Relaxed surfaces of AlTi7N8 (Fm-3m)

Miller indices refer to the conventional cell with roughly a = 8.5 Å. A slab's termination, or an adsorbate's site, needn't be the most stable one. Unless it was free, the lattice is the bulk crystal's, which may come from another functional.

A (100) slab (3 Al, 24 N and 21 Ti atoms), relaxed in r2SCAN with the first 16 atoms held:
48
Lattice="5.9588 0 0 0 5.9588 0 0 0 25.2996" pbc="T T F"
N 2.979 0 11.629
Ti 1.49 1.49 11.629
Ti 4.469 1.49 11.629
N 0 2.979 11.629
N 2.979 2.979 11.564
Ti 1.49 4.469 11.629
Ti 4.469 4.469 11.629
N 0 0 11.695
Al 0 0 13.736
Ti 2.979 0 13.736
N 1.443 1.443 13.736
N 4.516 1.443 13.736
Ti 0 2.979 13.736
Ti 2.979 2.979 13.736
N 1.443 4.516 13.736
N 4.516 4.516 13.736
N 2.979 0 7.344
N 0 2.979 7.344
N 0 0 7.355
Ti 1.471 1.471 7.544
Ti 4.488 1.471 7.544
N 2.979 2.979 7.498
Ti 1.471 4.488 7.544
Ti 4.488 4.488 7.544
Ti 0 0 9.542
Ti 2.979 0 9.538
N 1.537 1.537 9.524
N 4.422 1.537 9.524
Ti 0 2.979 9.538
Al 2.979 2.979 9.531
N 1.537 4.422 9.524
N 4.422 4.422 9.524
N 0 0 15.796
Ti 1.501 1.501 15.821
Ti 4.458 1.501 15.821
Ti 1.501 4.458 15.821
Ti 4.458 4.458 15.821
N 2.979 0 15.855
N 0 2.979 15.855
N 2.979 2.979 15.899
Ti 0 0 17.833
Ti 2.979 0 17.834
Ti 0 2.979 17.834
Al 2.979 2.979 17.866
N 1.524 1.524 17.997
N 4.435 1.524 17.997
N 1.524 4.435 17.997
N 4.435 4.435 17.997
